Relaxed structures from a DFT study of Cu on Ga's site at the Ga core of the 90° Shockley partial in GaAs (F-43m)

They can include metastable forms and reference structures, such as a clean host or a free molecule. Learned potentials proposed many of the starting structures, and made any amorphous part.

The defect in the dipole's cell (As288CuGa287, charge +1, net moment 1 μB), relaxed in r2SCAN:
576
Lattice="19.6274 -19.6999 0.0151 21.968 19.6999 -0.0305 0 0 16.0337" pbc="T T T"
As 20.447 -16.825 0.014
Ga 22.736 -15.992 0.014
As 15.683 -13.534 0.012
As 22.63 -13.538 0.011
Ga 18.004 -12.711 0.013
As 10.981 -10.262 0.021
As 17.97 -10.252 0.009
As 24.882 -10.236 0.001
Ga 20.289 -9.434 0.006
As 20.322 -6.976 0.004
As 27.202 -6.984 -0.002
Ga 22.638 -6.152 0
Ga 29.505 -6.193 0.016
Ga 8.618 -6.112 0.014
Ga 15.699 -6.137 0.003
As 15.807 -3.682 0.002
As 22.755 -3.692 -0.003
As 29.562 -3.737 0.008
As 8.553 -3.641 0.013
Ga 3.823 -2.874 0.014
Ga 18.165 -2.869 0.003
As 18.457 -0.422 0.002
Ga 1.124 0.419 0.022
Ga 20.795 0.418 -0.008
As 35.449 2.824 0.003
As 21.112 2.864 -0.011
Ga 23.449 3.704 -0.011
Ga 37.762 3.709 -0.011
As 16.674 6.147 -0.009
As 30.598 6.1 0.029
As 23.571 6.159 -0.007
Ga 32.937 6.95 -0.001
Ga 18.972 6.967 -0.012
Ga 25.903 6.974 -0.001
As 19.013 9.421 -0.003
As 25.948 9.437 -0.004
Ga 14.435 10.216 0.021
Ga 21.312 10.253 -0.01
Ga 28.276 10.261 0.009
As 21.282 12.712 -0.012
As 28.263 12.731 -0.007
Ga 16.693 13.468 -0.013
Ga 23.586 13.537 -0.014
As 23.485 15.995 -0.022
Ga 18.857 16.799 -0.021
As 3.474 -0.42 0.078
Ga 8.086 0.449 0.082
Ga 30.581 3.615 0.082
As 14.408 12.653 0.065
Ga 31.874 -3.013 0.212
Cu 13.943 0.619 0.157
As 32.433 -0.624 0.721
Ga 11.728 0.717 1.484
As 34.728 -0.616 1.739
As 12.217 -3.611 1.885
As 28.784 -0.473 1.943
Ga 24.301 0.425 1.927
As 10.991 3.015 1.916
Ga 8.709 7.023 1.946
As 16.991 -16.818 2.012
Ga 19.295 -15.985 2.016
As 19.175 -13.534 2.014
As 26.056 -13.505 1.995
Ga 14.472 -12.75 2.017
Ga 21.479 -12.713 2.01
As 14.467 -10.268 2.011
As 21.441 -10.26 2.007
As 28.309 -10.249 1.99
Ga 30.618 -9.496 1.999
Ga 9.811 -9.412 2.029
Ga 16.801 -9.437 2.015
Ga 23.742 -9.432 2.007
As 30.606 -7.071 2.005
As 16.838 -6.97 2.018
As 23.769 -6.981 2.002
As 9.822 -6.923 2.018
Ga 19.174 -6.155 2.009
Ga 26.072 -6.171 1.998
Ga 12.167 -6.09 1.959
As 5.041 -3.675 2.025
As 19.293 -3.696 2.011
As 26.163 -3.715 1.993
Ga 35.109 -3.035 2.006
Ga 14.63 -2.851 1.992
Ga 21.629 -2.863 1.997
Ga 28.466 -2.93 2.009
As 14.875 -0.418 2.009
As 21.939 -0.414 1.975
Ga 17.269 0.406 1.971
Ga 39.286 0.431 1.972
As 4.259 2.873 2.004
As 17.639 2.853 1.973
As 24.617 2.87 1.98
Ga 34.156 3.569 2.007
Ga 19.964 3.681 1.983
Ga 26.994 3.665 1.992
Ga 6.511 3.756 1.962
Ga 13.244 3.878 1.953
As 20.102 6.14 1.993
As 27.078 6.133 1.997
As 34.101 6.068 1.995
As 13.272 6.284 2.004
Ga 29.428 6.933 2.038
Ga 15.583 6.997 1.998
Ga 22.415 6.977 1.995
As 15.586 9.43 2.02
As 22.465 9.437 1.996
As 29.457 9.419 2.013
Ga 17.876 10.245 2.002
Ga 24.782 10.264 1.998
As 17.838 12.692 2.003
As 24.766 12.728 1.993
Ga 20.123 13.524 1.993
Ga 27.086 13.56 1.998
As 20.015 15.978 1.982
Ga 22.296 16.814 1.98
As 21.979 19.272 1.986
Ga 32.893 -6.297 2.112
Ga 7.367 -2.816 2.051
Ga 4.673 0.429 2.053
As 31.705 2.77 2.135
As 32.856 -3.867 2.237
As 7.088 -0.35 2.168
Ga 31.03 0.397 2.449
As 11.654 -0.379 3.736
Ga 11.134 -2.811 3.934
As 38.088 -0.43 3.915
Ga 27.634 0.405 3.896
Ga 35.7 0.414 3.878
As 20.453 -16.825 4.018
Ga 22.74 -15.989 4.019
As 15.679 -13.547 4.016
As 22.624 -13.542 4.015
Ga 18.002 -12.721 4.015
Ga 24.913 -12.718 4.011
As 10.979 -10.275 4.028
As 17.973 -10.263 4.013
As 24.868 -10.274 4.008
Ga 27.161 -9.471 3.998
Ga 13.304 -9.405 4.01
Ga 20.291 -9.443 4.01
As 20.326 -6.986 4.006
As 27.158 -7.039 4.003
As 13.324 -6.918 3.993
Ga 29.467 -6.328 4.008
Ga 22.639 -6.155 4.003
Ga 15.68 -6.125 4.023
Ga 8.666 -6.049 4.031
As 29.459 -3.914 3.997
As 36.243 -3.766 4.029
As 15.762 -3.66 4.029
As 22.754 -3.7 3.996
As 8.678 -3.54 4.033
Ga 3.802 -2.885 4.018
Ga 18.136 -2.856 4.006
Ga 25.067 -2.876 3.992
As 3.483 -0.426 4.012
As 18.399 -0.403 4.005
As 25.332 -0.423 3.963
Ga 1.15 0.423 3.994
Ga 20.786 0.418 3.982
As 28.138 2.827 4.019
As 14.264 2.888 3.958
As 21.112 2.865 3.982
As 35.42 2.856 3.995
As 7.607 3.009 4.004
Ga 16.572 3.686 3.995
Ga 23.455 3.695 3.982
Ga 37.76 3.697 3.978
Ga 9.882 3.836 3.955
As 16.673 6.142 4.006
As 23.578 6.157 3.993
As 9.85 6.258 3.952
Ga 32.938 6.933 4.009
Ga 12.141 7.043 4.009
Ga 18.974 6.96 4
Ga 25.911 6.977 3.997
As 19.011 9.413 4.002
As 25.961 9.447 3.998
As 12.128 9.464 4.011
Ga 14.443 10.201 4.034
Ga 21.309 10.249 4.001
Ga 28.293 10.282 4.01
As 21.278 12.706 3.997
As 28.299 12.766 4
Ga 16.693 13.484 4.015
Ga 23.58 13.529 3.995
As 23.47 15.986 3.986
Ga 18.859 16.817 3.979
Ga 14 0.428 4.113
Ga 30.563 3.606 4.13
As 30.591 6.091 4.071
As 14.426 12.629 4.076
Ga 31.668 -3.04 4.24
Ga 8.018 0.618 4.253
As 31.15 -0.637 4.768
Ga 10.367 0.648 5.516
As 28.843 -0.619 5.756
As 34.784 -0.48 5.926
Ga 39.265 0.42 5.928
As 10.947 2.977 5.947
As 16.968 -16.827 6.016
Ga 19.28 -15.997 6.02
As 19.165 -13.544 6.022
As 26.051 -13.502 6.028
Ga 14.51 -12.71 6.021
Ga 21.471 -12.723 6.021
As 21.433 -10.269 6.017
As 14.487 -10.244 6.01
As 28.309 -10.247 6.004
Ga 30.61 -9.468 6.032
Ga 9.815 -9.413 6.032
Ga 16.819 -9.432 6.016
Ga 23.733 -9.443 6.01
As 16.855 -6.974 6.01
As 23.755 -6.994 6.009
As 30.603 -7.042 6.037
As 9.827 -6.922 6.035
Ga 19.185 -6.153 6.006
Ga 26.058 -6.198 6.007
Ga 12.172 -6.075 6.014
As 26.123 -3.753 6.005
As 5.008 -3.707 6.02
As 19.305 -3.696 5.994
As 12.222 -3.581 6.013
Ga 28.422 -3.022 5.981
Ga 7.324 -2.856 6.025
Ga 21.639 -2.863 5.997
Ga 35.084 -2.943 6.016
As 21.936 -0.414 5.979
Ga 4.51 0.432 6.037
Ga 24.268 0.436 5.975
As 4.245 2.884 6.014
As 17.681 2.863 6.004
As 24.597 2.879 5.995
Ga 13.26 3.744 5.986
Ga 20 3.686 5.996
Ga 26.959 3.693 5.993
Ga 34.236 3.685 6.038
Ga 6.507 3.759 6.042
As 20.115 6.146 6.003
As 34.155 6.146 6.012
As 13.257 6.185 5.996
As 27.066 6.154 6.009
Ga 8.709 7.019 5.975
Ga 15.561 6.97 6.015
Ga 22.427 6.973 6
Ga 29.412 6.962 6.047
As 15.577 9.409 6.036
As 22.467 9.433 6.003
As 29.452 9.438 6.022
Ga 17.873 10.224 6.008
Ga 24.783 10.252 6.004
As 17.845 12.67 6.007
As 24.755 12.713 5.999
Ga 20.123 13.529 5.999
Ga 27.071 13.534 6.001
As 20.016 15.988 5.988
Ga 22.3 16.823 5.989
As 21.998 19.284 5.964
Ga 32.902 -6.285 6.09
Ga 14.636 -2.795 6.056
As 6.819 -0.423 6.116
Ga 17.303 0.419 6.056
As 31.906 2.822 6.149
As 32.87 -3.852 6.17
As 14.907 -0.341 6.22
Ga 32.553 0.442 6.456
As 10.176 -0.417 7.74
Ga 10.829 -2.819 7.935
As 25.481 -0.417 7.921
Ga 27.879 0.419 7.888
Ga 35.941 0.39 7.882
As 20.441 -16.828 8.026
Ga 22.727 -15.993 8.034
As 15.684 -13.537 8.029
As 22.627 -13.539 8.026
Ga 18.006 -12.715 8.03
Ga 24.906 -12.678 8.022
As 10.981 -10.263 8.041
As 17.973 -10.257 8.025
As 24.879 -10.234 8.016
Ga 13.315 -9.427 8.017
Ga 20.291 -9.436 8.021
Ga 27.179 -9.425 8.005
As 13.356 -6.953 7.996
As 20.324 -6.977 8.016
As 27.199 -6.979 8.014
Ga 22.64 -6.15 8.013
Ga 29.503 -6.188 8.032
Ga 8.598 -6.139 8.041
Ga 15.705 -6.149 8.016
As 36.236 -3.791 8.003
As 8.512 -3.679 8.048
As 15.829 -3.691 8.008
As 22.757 -3.69 8.006
As 29.56 -3.732 8.025
Ga 3.822 -2.873 8.037
Ga 18.188 -2.872 8.008
Ga 25.075 -2.86 8.002
As 18.524 -0.427 7.993
As 38.243 -0.436 7.968
Ga 1.137 0.418 8.03
Ga 20.843 0.421 7.984
As 35.451 2.824 8.02
As 7.633 2.887 8.022
As 21.131 2.869 8.003
As 28.172 2.857 7.976
As 14.363 3.008 8.017
Ga 23.461 3.706 8.003
Ga 37.764 3.707 8.006
Ga 9.867 3.801 7.971
Ga 16.647 3.757 8.014
As 30.596 6.1 8.046
As 9.84 6.227 7.974
As 16.71 6.191 8.019
As 23.575 6.16 8.009
Ga 32.936 6.949 8.017
Ga 12.141 6.997 8
Ga 19.005 6.994 8.011
Ga 25.905 6.971 8.015
As 12.134 9.425 8.003
As 19.025 9.441 8.016
As 25.945 9.432 8.014
Ga 14.433 10.213 8.041
Ga 28.271 10.249 8.028
Ga 21.322 10.265 8.008
As 21.286 12.721 8.005
As 28.248 12.715 8.015
Ga 16.693 13.467 8.005
Ga 23.589 13.541 8.005
As 23.484 15.999 7.996
Ga 18.859 16.799 7.996
As 3.496 -0.416 8.086
Ga 7.903 0.416 8.132
Ga 30.578 3.615 8.098
As 14.407 12.651 8.082
Ga 31.874 -3.011 8.229
Ga 13.888 0.629 8.296
As 32.433 -0.623 8.74
Ga 11.658 0.623 9.359
As 34.729 -0.615 9.756
As 12.254 -3.58 9.883
Ga 24.316 0.427 9.94
As 10.975 2.942 9.933
As 16.994 -16.819 10.03
Ga 19.298 -15.987 10.037
As 19.177 -13.536 10.032
As 26.046 -13.502 10.011
Ga 14.473 -12.751 10.034
Ga 21.48 -12.714 10.031
As 14.469 -10.269 10.028
As 21.441 -10.259 10.024
As 28.303 -10.24 10.005
Ga 30.613 -9.49 10.012
Ga 9.817 -9.402 10.049
Ga 16.804 -9.441 10.03
Ga 23.741 -9.43 10.023
As 30.604 -7.066 10.02
As 16.844 -6.974 10.032
As 23.766 -6.977 10.019
As 9.834 -6.91 10.038
Ga 19.179 -6.157 10.022
Ga 26.069 -6.167 10.015
Ga 12.184 -6.064 9.967
As 5.032 -3.678 10.048
As 19.306 -3.698 10.022
As 26.158 -3.71 10.01
Ga 35.11 -3.034 10.023
Ga 21.64 -2.86 10.01
Ga 28.463 -2.926 10.025
Ga 14.698 -2.811 9.995
As 28.775 -0.469 9.959
As 21.965 -0.411 9.985
Ga 17.505 0.413 10.026
Ga 39.3 0.431 9.989
As 4.238 2.869 10.022
As 17.714 2.87 10.016
As 24.624 2.873 9.999
Ga 34.156 3.569 10.024
Ga 20.015 3.699 10.014
Ga 26.997 3.668 10.011
Ga 6.484 3.759 9.995
Ga 13.219 3.834 9.994
As 27.082 6.137 10.015
As 34.101 6.069 10.012
As 20.125 6.155 10.015
As 13.272 6.251 10.018
Ga 8.696 7.033 9.968
Ga 15.579 6.993 10.024
Ga 22.432 6.986 10.015
As 15.584 9.427 10.039
As 22.472 9.445 10.015
As 29.462 9.425 10.032
Ga 17.875 10.245 10.022
Ga 24.786 10.267 10.017
As 17.838 12.693 10.021
As 24.765 12.729 10.013
Ga 20.124 13.526 10.012
Ga 27.083 13.56 10.022
As 20.017 15.98 10
Ga 22.299 16.817 10
As 22 19.277 10.007
Ga 32.892 -6.296 10.129
Ga 7.351 -2.807 10.093
As 15.218 -0.399 10.063
Ga 4.659 0.424 10.1
Ga 29.431 6.937 10.057
As 31.703 2.771 10.152
As 32.856 -3.866 10.254
As 7.035 -0.352 10.257
Ga 31.024 0.398 10.464
As 11.811 -0.376 11.653
Ga 11.201 -2.756 11.941
As 38.094 -0.429 11.93
Ga 27.631 0.406 11.918
Ga 35.704 0.415 11.893
Ga 9.841 3.832 11.938
As 20.452 -16.826 12.043
Ga 22.74 -15.994 12.048
As 15.68 -13.545 12.034
As 22.625 -13.545 12.037
Ga 18.003 -12.72 12.034
Ga 24.911 -12.716 12.03
As 10.983 -10.269 12.045
As 17.973 -10.261 12.032
As 24.866 -10.271 12.026
Ga 27.158 -9.467 12.016
Ga 13.307 -9.396 12.024
Ga 20.291 -9.44 12.029
As 20.325 -6.983 12.026
As 27.156 -7.035 12.02
As 13.331 -6.909 12.003
Ga 29.465 -6.325 12.024
Ga 22.637 -6.152 12.022
Ga 15.687 -6.117 12.031
Ga 8.679 -6.014 12.046
As 29.456 -3.912 12.013
As 36.244 -3.764 12.046
As 15.788 -3.655 12.038
As 22.751 -3.696 12.018
Ga 3.801 -2.88 12.044
Ga 18.164 -2.855 12.022
Ga 25.065 -2.872 12.012
As 25.327 -0.419 11.989
Ga 1.161 0.422 12.031
Ga 20.868 0.419 12.024
As 28.138 2.829 12.039
As 14.284 2.874 11.971
As 21.138 2.871 12.018
As 35.422 2.856 12.011
As 7.577 2.99 12.012
Ga 16.577 3.686 12.014
Ga 23.471 3.702 12.009
Ga 37.762 3.698 11.996
As 16.68 6.142 12.023
As 23.588 6.163 12.014
As 9.844 6.257 11.956
Ga 32.939 6.938 12.026
Ga 12.133 7.048 12.007
Ga 18.979 6.964 12.017
Ga 25.919 6.984 12.016
As 19.013 9.416 12.02
As 12.127 9.468 12.018
As 25.968 9.455 12.017
Ga 14.441 10.204 12.05
Ga 21.31 10.251 12.019
Ga 28.3 10.294 12.027
As 21.279 12.708 12.016
As 28.312 12.779 12.018
Ga 16.694 13.486 12.033
Ga 23.58 13.532 12.014
As 23.471 15.988 12.007
Ga 18.86 16.819 11.997
As 8.713 -3.504 12.051
As 3.491 -0.42 12.07
As 18.531 -0.414 12.063
Ga 14.112 0.392 12.075
Ga 30.563 3.609 12.148
As 30.592 6.094 12.089
As 14.426 12.632 12.092
Ga 31.667 -3.039 12.257
Ga 8.111 0.608 12.322
As 31.147 -0.636 12.784
Ga 10.378 0.644 13.306
As 28.842 -0.619 13.775
As 34.783 -0.479 13.94
Ga 39.262 0.421 13.948
As 10.943 2.967 13.902
As 16.969 -16.825 14.036
Ga 19.281 -15.996 14.042
As 19.166 -13.542 14.042
As 26.054 -13.498 14.047
Ga 14.51 -12.706 14.038
Ga 21.472 -12.722 14.04
As 21.433 -10.267 14.036
As 14.486 -10.238 14.026
As 28.311 -10.247 14.019
Ga 30.611 -9.468 14.042
Ga 9.818 -9.401 14.048
Ga 16.817 -9.425 14.034
Ga 23.733 -9.442 14.029
As 16.851 -6.965 14.029
As 23.754 -6.993 14.029
As 9.839 -6.908 14.045
Ga 26.057 -6.198 14.027
Ga 12.185 -6.056 14.024
Ga 19.183 -6.15 14.029
As 26.122 -3.753 14.025
As 5.023 -3.698 14.036
As 19.302 -3.694 14.027
As 12.262 -3.571 14.019
Ga 28.421 -3.023 14
Ga 21.637 -2.863 14.025
Ga 35.084 -2.942 14.032
Ga 7.335 -2.821 14.037
As 21.951 -0.415 14.04
Ga 17.308 0.397 14.041
Ga 24.277 0.437 14.016
As 17.666 2.849 14.024
As 4.254 2.877 14.04
As 24.603 2.881 14.023
Ga 19.981 3.683 14.017
Ga 26.962 3.696 14.016
Ga 6.511 3.764 14.036
Ga 13.227 3.765 13.963
As 20.112 6.142 14.021
As 34.156 6.148 14.028
As 13.251 6.203 13.988
As 27.07 6.157 14.029
Ga 8.713 7.018 13.981
Ga 15.554 6.972 14.024
Ga 22.424 6.973 14.018
As 15.577 9.411 14.049
As 22.468 9.432 14.02
As 29.457 9.445 14.039
Ga 17.871 10.225 14.024
Ga 24.784 10.255 14.02
As 17.844 12.67 14.024
As 24.76 12.716 14.016
Ga 20.122 13.529 14.017
Ga 27.078 13.545 14.015
As 20.015 15.987 14.006
Ga 22.298 16.823 14.008
As 21.99 19.283 13.988
As 30.604 -7.041 14.051
Ga 32.901 -6.284 14.105
Ga 14.674 -2.75 14.056
Ga 4.549 0.422 14.105
Ga 34.237 3.687 14.054
Ga 29.415 6.967 14.065
As 32.869 -3.851 14.185
As 6.857 -0.398 14.172
As 14.94 -0.317 14.226
As 31.907 2.823 14.166
Ga 32.553 0.443 14.47
As 10.479 -0.333 15.671
Ga 10.887 -2.779 15.941
Ga 27.884 0.418 15.911
Ga 35.937 0.39 15.898
Ga 9.889 3.802 15.926
Ga 24.911 -12.679 16.037
Ga 13.313 -9.422 16.035
Ga 27.184 -9.43 16.023
As 13.352 -6.948 16.013
As 36.234 -3.791 16.02
Ga 25.075 -2.862 16.024
As 25.488 -0.421 15.952
As 38.236 -0.437 15.984
As 7.659 2.896 16.021
As 14.212 2.934 15.996
As 28.175 2.856 15.996
Ga 16.518 3.695 16.003
As 9.854 6.228 15.981
Ga 12.15 7.006 16.001
As 12.136 9.432 16.017
